Relaxed structures from a DFT study of these cases:
- an O vacancy near the interface of amorphous HfO2 on amorphous InGaZn4O7
- an O vacancy with added H near the interface of amorphous HfO2 on amorphous InGaZn4O7

They can include metastable forms and reference structures, such as a clean host or a free molecule. Learned potentials proposed many of the starting structures, and made any amorphous part.

A periodic cell (Ga11HHf40In11O156Zn44, charge +1), relaxed in r2SCAN:
263
Lattice="11 0 0 0 11 0 0 0 26.5684" pbc="T T T"
O 4.424 8.642 0.069
O 2.984 6.481 0.613
O 10.968 7.144 0.571
In 1.463 2.573 0.849
O 6.792 8.991 0.887
O 9.714 9.515 0.907
Zn 0.117 10.837 1.03
Zn 7.332 7.126 1.104
O 6.171 5.567 1.325
Zn 2.861 8.397 1.331
O 1.885 10.018 1.257
O 5.189 0.002 1.51
Zn 5.886 1.83 1.451
O 1.312 4.531 1.478
In 7.979 10.539 1.59
Zn 4.392 5.976 1.934
O 10.83 1.606 2.02
Zn 3.322 0.085 2.069
Zn 10.14 7.923 2.193
O 7.759 1.462 2.326
Zn 5.539 9.171 2.447
O 2.598 1.861 2.469
O 5.344 3.275 2.601
O 8.863 4.133 2.682
Zn 6.89 4.373 2.707
Ga 9.266 2.372 2.78
O 8.392 7.258 2.796
O 4.236 7.827 2.773
Zn 1.434 5.183 3.248
O 3.415 5.454 3.619
O 7.023 9.955 3.58
Zn 0.952 1.827 3.705
O 0.058 6.478 3.678
In 3.684 3.218 3.754
O 10.243 9.148 3.927
O 3.937 10.553 3.938
In 8.994 5.701 4.135
Zn 5.728 0.212 4.366
O 1.671 3.514 4.449
Zn 8.16 8.658 4.446
O 9.905 1.853 4.516
Ga 3.674 7.135 4.458
O 2.165 8.313 4.547
O 7.041 4.852 4.643
Zn 10.081 10.917 4.703
Ga 0.377 7.917 4.787
O 4.965 2.031 5.036
O 1.222 0.278 5.062
Ga 2.693 10.018 5.114
Zn 6.3 3.334 5.472
O 8.208 7.175 5.689
O 5.009 7.369 5.679
Zn 0.937 4.615 5.946
O 9.953 4.909 5.878
Zn 9.468 3.02 6.104
Zn 6.467 6.112 6.101
O 8.845 10.373 6.104
O 2.193 5.974 6.439
O 5.95 10.821 6.376
Ga 1.114 1.308 6.624
O 0.012 7.892 6.579
Zn 5.307 8.963 6.738
Zn 4.607 1.266 6.769
O 7.688 2.375 6.758
O 3.276 9.516 6.814
Ga 7.626 0.458 6.938
O 0.351 2.922 6.947
O 5.296 4.465 6.899
In 9.403 6.517 7.332
Zn 10.115 9.507 7.349
O 2.783 1.122 7.386
Zn 3.634 5.217 7.465
O 0.092 0.198 7.703
Zn 1.814 7.475 7.663
O 7.585 5.449 7.989
O 6.304 8.28 8.328
In 6.532 3.576 8.425
Ga 2.582 10.385 8.365
O 5.153 1.964 8.541
Zn 0.576 3.828 8.729
O 10.667 5.543 8.737
O 7.64 0.201 8.757
O 9.362 8.342 8.763
O 2.539 4.043 8.937
O 3.457 6.809 8.877
O 1.437 8.992 8.859
Zn 3.246 2.262 9.217
Ga 0.151 0.865 9.426
Zn 4.588 8.286 9.41
O 4.151 10.189 9.476
Zn 5.726 0.438 9.558
In 6.687 6.365 9.614
O 1.964 0.687 9.78
O 10.605 2.534 9.827
In 7.662 9.262 9.789
O 5.302 4.781 10.06
In 10.893 8.901 10.335
O 7.318 3.027 10.439
In 3.243 5.41 10.445
O 10.021 10.855 10.423
Zn 8.226 1.276 10.485
Ga 10.25 5.856 10.478
O 6.003 7.904 10.834
O 8.396 6.054 10.882
O 3.96 1.929 11.135
O 0.498 7.059 11.1
O 6.826 10.92 11.11
In 3.23 10.846 11.345
Zn 5.511 3.243 11.371
O 8.884 8.815 11.501
Zn 8.375 4.199 11.647
O 10.393 4.479 11.719
Zn 10.688 2.54 11.792
O 1.507 9.724 11.903
O 2.247 4.51 12.11
O 3.669 6.71 12.128
Zn 2.059 7.887 12.183
Zn 9.28 10.564 12.297
O 8.999 1.55 12.427
Zn 2.634 2.62 12.372
O 4.449 9.504 12.389
Zn 8.285 7.314 12.548
Ga 5.119 7.783 12.531
Zn 6.182 10.603 12.881
O 0.982 1.708 12.957
Zn 0.546 5.411 13.065
O 5.163 3.891 13.196
O 6.528 6.966 13.414
O 4.726 0.703 13.637
O 8.194 4.141 13.574
Zn 3.482 5.07 13.578
Zn 0.982 10.751 13.686
O 1.394 7.078 13.795
O 9.55 6.666 13.881
O 10.166 9.923 13.9
Ga 8.393 2.35 14.07
Zn 6.458 5.03 14.06
O 7.158 9.608 14.232
H 6.88 1.861 14.259
O 2.923 2.856 14.362
Zn 10.766 8.08 14.362
Zn 4.025 10.063 14.388
O 10.951 4.282 14.61
O 4.51 8.121 14.673
Hf 4.789 2.336 14.839
O 2.199 9.613 14.808
Hf 0.974 2.567 15.016
O 9.668 1.779 15.294
Hf 9.287 5.245 15.328
O 3.069 5.652 15.387
Hf 8.759 10.229 15.427
Hf 2.574 7.619 15.463
Hf 6.494 7.851 15.51
O 1.087 0.71 15.558
O 7.292 5.929 15.624
O 5.156 4.001 16.006
O 8.453 8.351 16.132
O 8.179 3.753 16.233
O 0.669 7.898 16.19
O 7.633 0.56 16.437
O 4.815 1.14 16.395
O 1.812 3.264 16.746
O 10.292 9.953 16.662
O 5.859 9.242 16.915
Hf 1.363 10.238 16.906
O 5.434 6.701 17.015
O 9.796 6.011 17.102
Hf 3.36 4.633 17.155
O 2.946 8.82 17.16
Hf 8.783 2.104 17.331
Hf 6.641 4.793 17.402
Hf 10.15 7.988 17.538
Hf 5.942 0.19 17.691
O 1.996 0.679 18.094
O 10.281 3.517 18.124
O 2.947 6.283 18.225
Hf 4.538 8.06 18.168
O 10.271 1.022 18.291
O 7.334 3.041 18.416
Hf 0.969 2.298 18.514
O 4.911 4.33 18.484
O 0.416 9.344 18.7
O 7.725 5.947 18.779
O 7.656 0.51 18.915
O 8.768 8.749 18.907
O 4.83 9.982 18.979
O 2.371 3.852 19.136
Hf 9.605 5.147 19.2
O 0.21 6.755 19.199
O 5.212 1.577 19.288
Hf 9.427 10.657 19.604
O 5.644 7.482 19.818
Hf 1.845 5.716 20.043
Hf 4.245 3.29 20.095
Hf 7.697 7.697 20.258
Hf 7.273 2.101 20.393
O 0.73 2.039 20.519
O 8.703 3.731 20.485
Hf 1.169 8.894 20.46
Hf 4.448 0.054 20.594
O 2.774 7.594 20.583
O 2.48 10.391 20.634
O 0.018 4.699 20.735
O 9.065 1.21 20.852
O 9.041 6.46 20.947
O 5.93 3.53 21.121
O 10.941 10.433 21.079
O 3.414 1.741 21.224
O 3.544 5.005 21.182
O 8.413 9.579 21.286
O 6.272 0.544 21.425
Hf 10.132 2.804 21.566
Hf 4.728 7.436 21.67
Hf 1.656 0.805 21.91
O 4.786 9.494 21.889
O 0.005 8.035 22.061
O 6.773 8.002 22.128
O 1.421 5.975 22.315
Hf 10.234 5.943 22.492
O 5.738 5.943 22.644
O 7.792 2.553 22.682
Hf 6.7 10.043 22.687
O 1.708 3.206 22.904
Hf 9.965 9.926 22.884
O 10.87 1.194 22.964
Hf 6.546 4.13 23.01
Hf 2.914 4.656 23.115
O 1.626 9.763 23.053
O 10.316 3.992 23.219
O 8.285 5.523 23.443
O 3.596 7.399 23.359
Hf 1.563 7.734 23.489
O 4.618 3.528 23.638
O 8.339 10.928 23.569
O 2.398 1.009 23.848
O 8.883 8.307 23.783
Hf 7.149 7.123 24.097
O 5.745 0.65 24.245
Hf 0.534 2.494 24.52
O 10.968 6.752 24.491
O 6.123 8.939 24.475
Hf 7.761 1.544 24.645
O 2.46 5.723 24.803
O 10.791 9.736 24.802
Hf 4.086 1.927 24.875
Zn 9.149 4.182 24.919
O 7.203 3.618 24.995
O 9.553 2.139 25.113
Hf 1.87 10.451 25.098
O 5.642 6.139 25.245
O 2.138 8.413 25.322
Hf 3.948 7.171 25.434
O 2.403 2.982 25.577
Hf 9.867 8.137 25.667
O 3.703 0.079 25.801
O 10.992 4.147 25.758
O 8.208 7.034 25.918
Hf 5.599 10.223 26.03
O 0.819 0.949 26.065
O 7.317 0.413 26.311
Zn 5.934 4.432 26.278
O 5.118 2.65 26.405
Hf 1.112 5.687 26.391

A periodic cell (Ga11HHf40In11O156Zn44, charge +2, net moment 1 μB), relaxed in r2SCAN:
263
Lattice="11 0 0 0 11 0 0 0 26.5684" pbc="T T T"
O 4.42 8.672 0.081
O 2.993 6.496 0.611
O 10.975 7.171 0.576
In 1.492 2.583 0.857
O 6.798 8.997 0.872
O 9.712 9.533 0.903
Zn 0.119 10.852 1.019
Zn 7.339 7.133 1.106
O 1.891 10.032 1.214
O 6.18 5.577 1.322
Zn 2.865 8.407 1.355
O 5.215 0.014 1.514
Zn 5.9 1.845 1.454
O 1.34 4.54 1.478
In 7.975 10.543 1.596
Zn 4.395 5.96 1.93
Zn 3.336 0.085 2.038
O 10.845 1.614 2.003
Zn 10.137 7.929 2.195
O 7.763 1.465 2.33
Zn 5.546 9.155 2.44
O 2.619 1.854 2.46
O 5.343 3.291 2.587
O 8.872 4.129 2.656
Zn 6.9 4.371 2.695
Ga 9.278 2.37 2.767
O 8.395 7.251 2.792
O 4.247 7.81 2.768
Zn 1.445 5.164 3.259
O 3.425 5.431 3.612
O 7.034 9.936 3.568
Zn 0.965 1.806 3.688
O 0.058 6.443 3.669
In 3.697 3.204 3.757
O 10.261 9.12 3.91
O 3.946 10.52 3.896
In 9.003 5.681 4.119
Zn 5.729 0.192 4.336
O 1.682 3.486 4.44
O 9.914 1.824 4.496
Ga 3.691 7.105 4.451
O 2.173 8.273 4.514
Zn 8.163 8.639 4.45
O 7.058 4.816 4.638
Zn 10.096 10.891 4.673
Ga 0.387 7.883 4.768
O 1.235 0.243 5.015
O 4.98 1.996 5.016
Ga 2.705 9.983 5.07
Zn 6.322 3.29 5.448
O 8.211 7.14 5.679
O 5.025 7.319 5.672
Zn 0.933 4.575 5.933
O 9.955 4.862 5.859
Zn 9.476 2.974 6.087
Zn 6.476 6.062 6.098
O 8.848 10.32 6.06
O 5.949 10.772 6.342
O 2.213 5.916 6.422
Ga 1.134 1.265 6.582
O 0.023 7.836 6.557
O 7.697 2.316 6.739
Zn 5.332 8.916 6.715
Zn 4.628 1.232 6.754
O 3.292 9.452 6.761
Ga 7.626 0.398 6.897
O 0.359 2.868 6.924
O 5.312 4.395 6.898
O 2.801 1.064 7.336
In 9.405 6.457 7.307
Zn 10.109 9.445 7.297
Zn 3.641 5.135 7.45
O 0.134 0.114 7.646
Zn 1.856 7.429 7.604
O 7.586 5.388 7.992
O 6.323 8.209 8.318
Ga 2.604 10.334 8.296
In 6.556 3.494 8.402
O 5.155 1.898 8.546
O 7.63 0.113 8.708
Zn 0.62 3.773 8.698
O 10.663 5.468 8.708
O 9.371 8.263 8.722
O 1.497 8.915 8.817
O 2.574 3.983 8.928
O 3.517 6.722 8.854
Zn 3.275 2.207 9.23
Ga 0.168 0.778 9.368
Zn 4.598 8.231 9.366
O 4.167 10.127 9.427
Zn 5.75 0.376 9.565
In 6.659 6.283 9.614
O 1.987 0.647 9.726
O 10.661 2.456 9.785
In 7.677 9.189 9.758
O 5.331 4.676 10.152
In 10.913 8.807 10.238
O 9.997 10.741 10.297
Zn 8.323 1.162 10.391
O 7.363 2.888 10.367
In 3.291 5.37 10.442
Ga 10.213 5.8 10.426
O 5.972 7.826 10.834
O 8.362 5.944 10.887
O 0.418 6.993 11.124
O 6.896 10.867 11.09
O 4.006 1.796 11.185
In 3.186 10.729 11.262
Zn 5.578 3.088 11.395
Zn 8.416 4.04 11.527
O 8.857 8.702 11.489
Zn 10.857 2.492 11.722
O 10.379 4.395 11.66
O 1.393 9.704 11.75
O 2.33 4.414 12.037
O 3.55 6.786 12.133
Zn 9.339 10.424 12.235
O 9.213 1.424 12.3
Zn 1.923 7.934 12.261
Zn 2.728 2.57 12.412
O 4.536 9.58 12.372
Zn 8.168 7.213 12.523
Ga 5.056 7.799 12.506
Zn 6.307 10.623 12.883
O 1.042 1.676 13
Zn 0.133 5.482 13.087
O 5.711 3.521 13.316
O 6.394 6.891 13.432
H 7.217 3.682 13.503
O 8.227 3.817 13.51
Zn 2.826 5.394 13.586
Zn 0.975 10.726 13.662
O 9.483 6.558 13.85
O 1.294 6.929 13.806
O 5.004 0.682 13.88
O 10.165 9.889 13.929
Ga 8.659 1.996 14.005
O 7.184 9.508 14.24
Zn 5.884 5.205 14.346
O 2.276 9.419 14.298
Zn 4.098 10.069 14.348
O 2.945 2.889 14.373
Zn 10.653 8.024 14.403
O 10.9 4.207 14.611
O 4.537 8.15 14.74
Hf 4.77 2.38 14.891
Hf 0.978 2.513 15.059
O 9.879 1.787 15.408
Hf 9.223 5.161 15.387
O 3.011 5.788 15.432
Hf 2.531 7.789 15.444
Hf 8.75 10.237 15.439
O 1.302 0.592 15.539
Hf 6.508 7.897 15.527
O 7.28 5.931 15.618
O 5.107 4.199 15.931
O 8.492 8.341 16.134
O 8.107 3.711 16.236
O 0.628 8.039 16.17
O 7.615 0.649 16.361
O 4.83 1.375 16.569
O 1.789 3.32 16.751
O 10.219 10.031 16.767
O 5.868 9.32 16.914
O 9.777 6.029 17.064
O 5.459 6.77 17.064
O 2.904 9.028 17.085
Hf 1.28 10.387 17.138
Hf 3.308 4.756 17.176
Hf 8.771 2.112 17.391
Hf 6.635 4.851 17.441
Hf 10.132 8.007 17.562
Hf 5.949 0.268 17.705
O 2.006 0.827 18.218
O 10.231 3.569 18.152
O 2.961 6.432 18.236
Hf 4.516 8.145 18.155
O 10.336 1.066 18.311
O 4.882 4.356 18.434
O 7.355 3.134 18.465
Hf 0.941 2.446 18.579
O 7.709 0.613 18.845
O 7.708 6.016 18.776
O 0.381 9.37 18.818
O 8.741 8.802 18.894
O 4.794 10.074 18.972
O 2.346 3.991 19.135
O 0.162 6.738 19.146
Hf 9.568 5.199 19.237
O 5.262 1.652 19.337
Hf 9.442 10.687 19.624
O 5.608 7.583 19.806
Hf 4.244 3.372 20.103
Hf 1.798 5.802 20.095
Hf 7.677 7.777 20.269
Hf 7.257 2.169 20.415
O 8.671 3.821 20.544
Hf 4.453 0.138 20.608
O 0.703 2.159 20.565
O 2.738 7.665 20.634
Hf 1.193 9.017 20.598
O 2.481 10.516 20.669
O 9.056 1.279 20.826
O 10.983 4.769 20.77
O 9.018 6.537 20.951
O 5.921 3.61 21.126
O 10.922 10.541 21.125
O 3.417 1.845 21.213
O 3.532 5.062 21.192
O 8.413 9.636 21.272
O 6.286 0.595 21.43
Hf 10.078 2.863 21.619
Hf 4.721 7.503 21.684
Hf 1.65 0.934 21.937
O 4.774 9.565 21.894
O 6.76 8.072 22.133
O 10.985 8.072 22.078
O 1.412 6.007 22.322
Hf 10.2 5.999 22.512
O 5.743 6.003 22.633
O 7.797 2.609 22.682
Hf 6.684 10.104 22.714
O 1.709 3.215 22.923
Hf 9.967 9.98 22.924
O 10.861 1.255 23.004
Hf 6.55 4.195 23.018
O 1.604 9.77 23.023
Hf 2.908 4.684 23.127
O 10.31 4.051 23.261
O 8.274 5.578 23.434
O 3.595 7.434 23.367
Hf 1.556 7.751 23.511
O 4.621 3.578 23.645
O 8.34 10.99 23.57
O 2.446 1.008 23.839
O 8.868 8.369 23.802
Hf 7.14 7.174 24.108
O 5.749 0.676 24.233
O 10.951 6.787 24.496
O 6.105 8.973 24.481
Hf 0.513 2.545 24.559
Hf 7.752 1.59 24.672
O 2.444 5.763 24.799
O 10.803 9.768 24.818
Hf 4.096 1.961 24.875
O 7.212 3.67 24.994
Zn 9.143 4.239 24.959
O 9.539 2.18 25.147
Hf 1.887 10.48 25.104
O 5.642 6.168 25.239
O 2.146 8.446 25.324
Hf 3.95 7.203 25.444
O 2.409 3.014 25.574
Hf 9.862 8.17 25.685
O 3.71 0.123 25.823
O 10.982 4.185 25.785
O 8.216 7.043 25.913
Hf 5.598 10.251 26.046
O 0.828 0.98 26.055
O 7.323 0.433 26.31
Zn 5.938 4.459 26.282
O 5.151 2.663 26.395
Hf 1.12 5.711 26.413

A periodic cell (Ga11HHf40In11O156Zn44, charge +3), relaxed in r2SCAN:
263
Lattice="11 0 0 0 11 0 0 0 26.5684" pbc="T T T"
O 4.375 8.604 0.167
O 10.947 7.117 0.542
O 2.974 6.453 0.636
O 9.715 9.489 0.848
In 1.473 2.499 0.886
O 6.75 8.96 0.925
Zn 0.166 10.765 1.043
Zn 7.343 7.107 1.077
O 6.184 5.551 1.288
Zn 5.909 1.783 1.445
O 1.316 4.468 1.486
Zn 2.846 8.328 1.462
O 1.85 9.927 1.492
In 7.983 10.488 1.573
O 5.168 10.971 1.556
O 10.861 1.534 2.024
Zn 4.42 5.956 1.957
Zn 3.315 0.011 2.165
Zn 10.162 7.909 2.17
O 7.787 1.404 2.313
O 2.625 1.808 2.489
O 5.375 3.253 2.549
Zn 5.535 9.09 2.525
O 8.906 4.075 2.618
Zn 6.929 4.339 2.656
Ga 9.297 2.313 2.767
O 8.424 7.206 2.755
O 4.232 7.75 2.869
Zn 1.47 5.114 3.253
O 3.45 5.361 3.601
O 0.104 6.441 3.642
O 7.054 9.901 3.586
Zn 0.983 1.757 3.732
In 3.738 3.165 3.738
O 10.254 9.102 3.9
O 3.985 10.509 4.011
In 9.066 5.633 4.071
Zn 5.789 0.182 4.353
Zn 8.199 8.588 4.409
O 9.936 1.797 4.507
O 1.72 3.44 4.451
O 7.129 4.781 4.597
Ga 3.629 6.988 4.569
O 2.182 8.274 4.591
Zn 10.112 10.862 4.7
Ga 0.393 7.881 4.756
O 5.05 1.985 4.994
O 1.238 0.208 5.11
Ga 2.728 9.961 5.16
Zn 6.41 3.261 5.444
O 8.288 7.11 5.648
O 5.058 7.28 5.693
O 10.05 4.845 5.827
Zn 1.036 4.555 5.926
Zn 6.544 6.042 6.035
Zn 9.536 2.966 6.103
O 8.912 10.288 6.125
O 2.35 5.976 6.235
O 6 10.777 6.391
O 0.068 7.828 6.569
Zn 5.383 8.911 6.649
Ga 1.134 1.246 6.667
Zn 4.639 1.255 6.717
O 7.763 2.295 6.754
O 5.368 4.392 6.826
Ga 7.693 0.395 6.911
O 3.336 9.411 6.857
O 0.408 2.886 6.966
In 9.496 6.413 7.255
O 2.83 1.031 7.374
Zn 3.7 5.147 7.371
Zn 10.203 9.442 7.358
Zn 1.992 7.514 7.488
O 0.074 0.18 7.765
O 7.679 5.4 7.919
O 6.38 8.266 8.286
In 6.526 3.549 8.415
Ga 2.679 10.367 8.415
O 5.192 1.889 8.5
O 7.691 0.079 8.758
Zn 0.62 3.811 8.752
O 2.602 3.982 8.786
O 10.71 5.533 8.76
O 3.499 6.742 8.753
O 1.537 8.947 8.779
O 9.519 8.325 8.883
Zn 3.296 2.216 9.203
Zn 4.58 8.222 9.299
Zn 5.765 0.267 9.37
Ga 0.229 0.851 9.478
In 6.689 6.352 9.465
O 4.2 10.108 9.57
In 7.773 9.158 9.707
O 2.02 0.63 9.807
O 10.618 2.501 9.847
O 5.413 4.777 9.942
Zn 8.369 1.251 10.305
O 7.436 2.956 10.305
In 3.393 5.312 10.321
In 0.153 8.979 10.296
Ga 10.14 5.963 10.422
O 10.041 10.836 10.5
O 5.949 7.839 10.745
O 8.303 6.188 10.887
O 3.958 1.88 11.098
O 6.638 0.382 11.163
Zn 5.854 2.235 11.343
O 0.158 7.208 11.314
In 3.415 10.823 11.526
Zn 8.202 4.243 11.559
O 10.202 4.519 11.644
Zn 10.685 2.621 11.795
O 2.253 4.418 11.804
O 8.238 9.161 11.765
O 1.612 9.726 11.823
O 3.566 6.748 12.04
Zn 2.613 2.598 12.298
Ga 5.115 7.647 12.368
Zn 1.995 7.942 12.427
Zn 9.343 10.804 12.361
Zn 8.189 7.363 12.576
O 4.725 9.43 12.647
Zn 6.61 10.157 12.65
O 9.075 1.761 12.681
O 0.958 1.765 13
Zn 10.983 5.561 13.048
O 5.907 2.427 13.287
H 6.726 3.035 13.39
O 7.744 4.066 13.439
Zn 2.8 5.299 13.427
O 3.684 0.623 13.628
O 6.325 6.957 13.592
Zn 1.136 10.777 13.73
O 1.325 6.726 13.773
O 9.482 6.726 13.891
O 10.221 9.992 13.857
Ga 9.004 2.91 14.284
O 2.859 3.194 14.273
Zn 10.835 8.151 14.305
Zn 6.346 5.079 14.39
O 2.004 9.118 14.437
O 7.224 9.616 14.393
O 10.592 4.166 14.536
Zn 3.918 9.908 14.502
Hf 4.534 2.16 14.716
Hf 0.971 2.549 15.008
O 3.242 5.808 15.203
O 9.983 1.765 15.449
Hf 8.908 10.236 15.454
O 1.49 0.716 15.559
Hf 6.621 7.946 15.621
O 4.412 8.389 15.572
O 5.245 4.03 15.691
Hf 9.487 5.644 15.69
O 7.488 6.011 15.743
Hf 2.313 7.551 15.718
O 8.449 3.779 16.076
O 0.273 7.165 16.077
O 8.627 8.326 16.131
O 4.945 1.049 16.249
O 7.79 0.678 16.345
O 10.595 9.782 16.504
O 1.717 3.515 16.659
Hf 3.373 4.777 16.917
O 5.61 6.739 17.076
O 6.243 9.317 17.12
O 2.503 9.096 17.267
Hf 1.3 10.72 17.317
Hf 8.933 2.17 17.374
Hf 6.613 4.96 17.431
Hf 6.089 0.292 17.64
O 9.584 6.092 17.638
O 3 6.619 17.597
Hf 10.28 8.074 17.721
Hf 4.493 8.298 17.862
O 10.539 1.049 18.111
O 2.247 1.185 18.236
O 10.206 3.574 18.316
O 4.851 4.329 18.269
O 7.628 3.434 18.53
Hf 1.008 2.661 18.596
O 4.638 10.214 18.69
O 7.825 0.783 18.803
O 8.706 8.849 18.798
O 0.2 9.661 18.869
O 7.374 6.042 18.986
O 2.337 4.199 19.075
O 5.343 1.705 19.214
O 0.543 7.217 19.314
Hf 9.091 4.991 19.426
O 5.474 7.803 19.702
Hf 9.477 10.709 19.672
Hf 4.218 3.39 20.012
Hf 7.582 7.859 20.186
Hf 1.672 5.792 20.28
Hf 4.376 0.124 20.415
Hf 7.227 2.132 20.486
O 0.79 2.197 20.543
Hf 1.143 8.915 20.512
O 2.424 10.482 20.492
O 10.848 4.832 20.686
O 2.724 7.605 20.72
O 9.128 1.378 20.804
O 8.953 6.601 20.897
O 8.5 3.824 20.965
O 3.422 1.817 21.103
O 5.856 3.61 21.061
O 3.499 5.03 21.181
O 8.522 9.614 21.155
O 10.953 10.528 21.196
O 6.257 0.462 21.25
Hf 10.221 2.894 21.644
Hf 4.666 7.533 21.6
O 4.599 9.616 21.844
Hf 1.659 0.842 21.881
O 10.998 8.059 22.073
O 6.69 8.204 22.094
O 1.339 5.945 22.351
O 5.77 6.02 22.51
Hf 10.05 6.098 22.593
O 7.43 2.358 22.731
Hf 9.827 9.86 22.844
Hf 6.378 10.191 22.805
O 10.89 1.331 22.937
O 1.702 3.272 22.951
Hf 6.538 4.168 22.982
O 1.754 9.736 22.976
Hf 2.945 4.708 23.141
O 10.27 4.095 23.264
O 3.588 7.303 23.338
O 8.193 5.532 23.432
Hf 1.574 7.733 23.48
O 8.926 8.121 23.635
O 8.208 10.829 23.572
O 4.619 3.563 23.658
O 2.418 1.027 23.789
Hf 7.051 7.164 24.012
O 5.643 0.575 24.212
O 10.971 6.743 24.501
O 5.946 8.889 24.515
Hf 0.535 2.512 24.555
Hf 7.707 1.529 24.669
O 10.784 9.676 24.692
O 2.446 5.721 24.84
Hf 4.055 1.946 24.89
O 9.523 2.086 25.048
O 7.24 3.632 24.982
Zn 9.143 4.152 24.975
Hf 1.865 10.45 24.991
O 5.606 6.095 25.161
O 2.17 8.44 25.289
Hf 3.936 7.171 25.458
O 2.404 2.957 25.622
Hf 9.86 8.107 25.647
O 3.64 0.078 25.821
O 10.963 4.109 25.797
O 8.144 7.116 25.846
O 0.818 0.897 26.033
Hf 5.509 10.183 26.128
O 7.244 0.37 26.302
Zn 5.948 4.424 26.254
O 5.199 2.595 26.355
Hf 1.114 5.645 26.429
